Relaxed structures: R-3m KDyS2(10-11) on P63/mmc MoTe2(0001)

4 cells of KDyS2(10-11) on 11 of MoTe2(0001), with [2-31-1] along [5-4-10]; the film is strained by +2.6% and −1.4% in the plane and −0.2% along its normal. The learned potential PET-MAD placed the film on the substrate, for up to three pairs of terminations. DFT then relaxed up to 6 Å on each side of the interface, with the rest of the substrate held and the rest of the film rigid, and the same atoms of each slab alone.

The interface (24 Dy, 24 K, 44 Mo, 48 S and 88 Te atoms), relaxed in r2SCAN+rVV10:
228
Lattice="-1.7729 9.2123 0 -12.4104 -3.0708 0 0 0 61.44" pbc="T T F"
Te -10.642 -2.047 6.665
Te -12.415 1.024 6.665
Te -8.87 1.024 6.665
Te -5.324 1.024 6.665
Te -1.778 1.024 6.665
Te -10.642 4.094 6.665
Te -7.097 4.094 6.665
Te -3.551 4.094 6.665
Te -8.87 7.165 6.665
Te -5.324 7.165 6.665
Te -1.778 7.165 6.665
Mo -12.417 -1.023 8.455
Mo -8.872 -1.023 8.455
Mo -5.326 -1.023 8.455
Mo -10.644 2.048 8.455
Mo -7.099 2.048 8.455
Mo -3.553 2.048 8.455
Mo -12.417 5.119 8.455
Mo -8.872 5.119 8.455
Mo -5.326 5.119 8.455
Mo -1.78 5.119 8.455
Mo -3.553 8.19 8.455
Te -10.643 -2.047 10.249
Te -12.416 1.024 10.249
Te -8.87 1.023 10.249
Te -5.325 1.024 10.249
Te -1.779 1.024 10.249
Te -10.643 4.094 10.249
Te -7.098 4.094 10.249
Te -3.552 4.094 10.249
Te -8.87 7.165 10.249
Te -5.325 7.165 10.249
Te -1.779 7.165 10.249
Te -12.41 -1.024 13.727
Te -8.865 -1.024 13.727
Te -5.319 -1.024 13.727
Te -10.637 2.047 13.727
Te -7.092 2.047 13.727
Te -3.546 2.047 13.727
Te -12.41 5.118 13.727
Te -8.865 5.118 13.727
Te -5.319 5.118 13.727
Te -1.773 5.118 13.727
Te -3.546 8.189 13.727
Mo -10.637 -2.047 15.522
Mo -12.41 1.024 15.522
Mo -8.865 1.024 15.522
Mo -5.319 1.024 15.522
Mo -1.773 1.024 15.522
Mo -10.637 4.094 15.522
Mo -7.092 4.094 15.522
Mo -3.546 4.094 15.522
Mo -8.865 7.165 15.522
Mo -5.319 7.165 15.522
Mo -1.773 7.165 15.522
Te -12.41 -1.024 17.317
Te -8.865 -1.024 17.317
Te -5.319 -1.024 17.317
Te -10.637 2.047 17.317
Te -7.092 2.047 17.317
Te -3.546 2.047 17.317
Te -12.41 5.118 17.317
Te -8.865 5.118 17.317
Te -5.319 5.118 17.317
Te -1.773 5.118 17.317
Te -3.546 8.189 17.317
Te -10.637 -2.047 20.846
Te -12.41 1.024 20.846
Te -8.865 1.024 20.846
Te -5.319 1.024 20.846
Te -1.773 1.024 20.846
Te -10.637 4.094 20.846
Te -7.092 4.094 20.846
Te -3.546 4.094 20.846
Te -8.865 7.165 20.846
Te -5.319 7.165 20.846
Te -1.773 7.165 20.846
Mo -12.41 -1.024 22.642
Mo -8.865 -1.024 22.642
Mo -5.319 -1.024 22.642
Mo -10.637 2.047 22.642
Mo -7.092 2.047 22.642
Mo -3.546 2.047 22.642
Mo -12.41 5.118 22.642
Mo -8.865 5.118 22.642
Mo -5.319 5.118 22.642
Mo -1.773 5.118 22.642
Mo -3.546 8.189 22.642
Te -10.637 -2.047 24.437
Te -12.41 1.024 24.437
Te -8.865 1.024 24.437
Te -5.319 1.024 24.437
Te -1.773 1.024 24.437
Te -10.637 4.094 24.437
Te -7.092 4.094 24.437
Te -3.546 4.094 24.437
Te -8.865 7.165 24.437
Te -5.319 7.165 24.437
Te -1.773 7.165 24.437
Te -12.412 -1 27.904
Te -8.86 -1.022 27.913
Te -5.317 -1.015 27.908
Te -10.646 2.069 27.922
Te -7.084 2.05 27.91
Te -3.557 2.054 27.916
Te -12.409 5.125 27.904
Te -8.865 5.123 27.908
Te -5.317 5.12 27.914
Te -1.779 5.122 27.918
Te -3.536 8.206 27.92
Mo -10.656 -2.047 29.695
Mo -12.42 1.033 29.713
Mo -8.86 1.04 29.692
Mo -5.322 1.02 29.72
Mo -1.771 1.063 29.702
Mo -10.642 4.128 29.715
Mo -7.101 4.097 29.701
Mo -3.551 4.091 29.716
Mo -8.846 7.159 29.706
Mo -5.326 7.174 29.695
Mo -1.751 7.168 29.708
Te -8.864 -1.034 31.449
Te -12.405 -1.007 31.511
Te -5.31 -1.03 31.514
Te -3.551 2.048 31.518
Te -10.642 2.071 31.485
Te -7.094 2.058 31.505
Te -12.414 5.141 31.521
Te -8.856 5.124 31.515
Te -5.333 5.12 31.488
Te -1.781 5.123 31.51
Te -3.538 8.227 31.453
K -9.089 0.622 34.339
K -3.84 6.575 34.358
S -13.21 3.601 34.929
S -3.432 3.658 34.949
S -10.551 6.766 34.936
S -6.108 0.554 34.954
Dy -3.766 1.246 35.988
Dy -1.072 4.246 36.006
Dy -10.88 4.341 35.978
Dy -8.186 7.334 36
S -10.796 1.63 36.731
S -8.211 4.682 36.734
S -5.485 7.749 36.727
S -1.103 1.603 36.757
K -10.4 -1.377 37.435
K -5.091 4.743 37.439
K -7.626 1.76 37.501
K -2.316 7.889 37.478
S -7.156 -1.234 38.435
S -4.505 1.825 38.442
S -11.603 4.905 38.439
S -1.835 4.905 38.433
Dy -4.532 -0.811 39.293
Dy -11.625 2.264 39.292
Dy -1.88 2.266 39.287
Dy -8.975 5.339 39.282
S -11.728 -0.327 40.184
S -1.977 -0.327 40.184
S -9.069 2.744 40.184
S -6.41 5.815 40.184
K -8.561 -0.202 40.992
K -5.901 2.868 40.992
K -12.993 5.939 40.992
K -3.242 5.939 40.992
S -5.398 -0.079 41.799
S -12.49 2.991 41.799
S -2.739 2.991 41.799
S -9.83 6.062 41.799
Dy -12.559 0.394 42.706
Dy -2.808 0.395 42.706
Dy -9.9 3.465 42.706
Dy -7.24 6.536 42.706
S -9.97 0.866 43.612
S -0.219 0.866 43.612
S -7.311 3.937 43.612
S -4.651 7.008 43.612
K -9.462 -2.08 44.421
K -6.802 0.99 44.421
K -4.143 4.061 44.421
K -1.484 7.132 44.421
S -3.64 1.113 45.227
S -10.731 4.184 45.227
S -0.98 4.184 45.227
S -8.072 7.255 45.227
Dy -10.801 1.587 46.134
Dy -1.05 1.587 46.134
Dy -8.141 4.658 46.134
Dy -5.482 7.729 46.134
S -10.871 -1.012 47.041
S -8.212 2.059 47.041
S -5.552 5.129 47.041
S -2.893 8.2 47.041
K -7.703 -0.888 47.849
K -5.044 2.183 47.849
K -12.136 5.254 47.849
K -2.385 5.254 47.849
S -4.541 -0.765 48.656
S -11.632 2.306 48.656
S -1.881 2.306 48.656
S -8.973 5.377 48.656
Dy -11.739 -0.282 49.572
Dy -1.969 -0.29 49.566
Dy -9.061 2.781 49.566
Dy -6.421 5.859 49.572
S -9.108 0.133 50.391
S -6.427 3.215 50.398
S -13.519 6.285 50.398
S -3.789 6.274 50.391
K -5.876 0.266 51.399
K -12.968 3.337 51.399
K -3.294 3.29 51.389
K -10.385 6.361 51.389
S -2.728 0.354 52.101
S -9.819 3.425 52.101
S -12.562 0.356 52.167
S -7.243 6.498 52.167
Dy -9.847 0.776 52.841
Dy -4.528 6.917 52.841
Dy -12.454 -2.372 52.882
Dy -7.135 3.769 52.882
S -10.128 -1.636 53.933
S -7.482 1.349 53.903
S -4.809 4.506 53.933
S -2.163 7.49 53.903
K -7.19 -1.543 54.783
K -1.871 4.599 54.783

The strained slab of R-3m KDyS2(10-11) alone (24 Dy, 24 K and 48 S atoms), relaxed in r2SCAN+rVV10:
96
Lattice="-1.7729 9.2123 0 -12.4104 -3.0708 0 0 0 34.56" pbc="T T F"
K -9.07 0.437 6.915
K -3.751 6.584 6.917
S -6.132 0.538 7.792
S -13.224 3.61 7.794
S -3.453 3.689 7.811
S -10.544 6.759 7.812
Dy -3.803 1.272 8.855
Dy -10.894 4.342 8.855
Dy -1.101 4.272 8.889
Dy -8.192 7.342 8.889
S -10.792 1.62 9.549
S -5.473 7.762 9.55
S -1.127 1.62 9.617
S -8.218 4.69 9.618
K -10.403 -1.371 10.298
K -7.656 1.749 10.322
K -5.085 4.771 10.296
K -2.336 7.892 10.324
S -7.149 -1.229 11.324
S -4.515 1.83 11.316
S -11.606 4.901 11.317
S -1.83 4.913 11.324
Dy -4.522 -0.812 12.153
Dy -11.614 2.259 12.153
Dy -1.88 2.266 12.155
Dy -8.972 5.337 12.155
S -11.722 -0.329 13.054
S -1.971 -0.329 13.054
S -9.063 2.742 13.054
S -6.403 5.813 13.054
K -8.554 -0.205 13.862
K -5.895 2.866 13.862
K -12.987 5.937 13.862
K -3.236 5.937 13.862
S -5.392 -0.081 14.669
S -12.483 2.989 14.669
S -2.732 2.989 14.669
S -9.824 6.06 14.669
Dy -12.553 0.392 15.576
Dy -2.802 0.392 15.576
Dy -9.893 3.463 15.576
Dy -7.234 6.534 15.576
S -9.964 0.864 16.483
S -0.213 0.864 16.483
S -7.304 3.934 16.483
S -4.645 7.005 16.483
K -9.455 -2.083 17.291
K -6.796 0.988 17.291
K -4.136 4.059 17.291
K -1.477 7.13 17.291
S -3.633 1.111 18.098
S -10.725 4.182 18.098
S -0.974 4.182 18.098
S -8.066 7.253 18.098
Dy -10.794 1.585 19.005
Dy -1.043 1.585 19.005
Dy -8.135 4.656 19.005
Dy -5.476 7.726 19.005
S -10.865 -1.014 19.912
S -8.205 2.056 19.912
S -5.546 5.127 19.912
S -2.887 8.198 19.912
K -7.697 -0.89 20.72
K -5.037 2.181 20.72
K -12.129 5.252 20.72
K -2.378 5.252 20.72
S -4.534 -0.767 21.527
S -11.626 2.304 21.527
S -1.875 2.304 21.527
S -8.966 5.375 21.527
Dy -11.733 -0.284 22.443
Dy -1.963 -0.292 22.437
Dy -9.054 2.779 22.437
Dy -6.414 5.857 22.443
S -9.102 0.131 23.261
S -6.42 3.212 23.269
S -13.512 6.283 23.269
S -3.783 6.272 23.261
K -5.87 0.263 24.27
K -12.961 3.334 24.27
K -3.287 3.288 24.259
K -10.379 6.359 24.259
S -12.556 0.354 25.038
S -2.721 0.352 24.972
S -9.813 3.423 24.972
S -7.237 6.496 25.038
Dy -9.841 0.773 25.711
Dy -4.522 6.915 25.711
Dy -12.447 -2.374 25.753
Dy -7.129 3.767 25.753
S -10.121 -1.638 26.804
S -7.476 1.347 26.773
S -4.802 4.504 26.804
S -2.157 7.488 26.773
K -7.184 -1.545 27.654
K -1.865 4.596 27.654
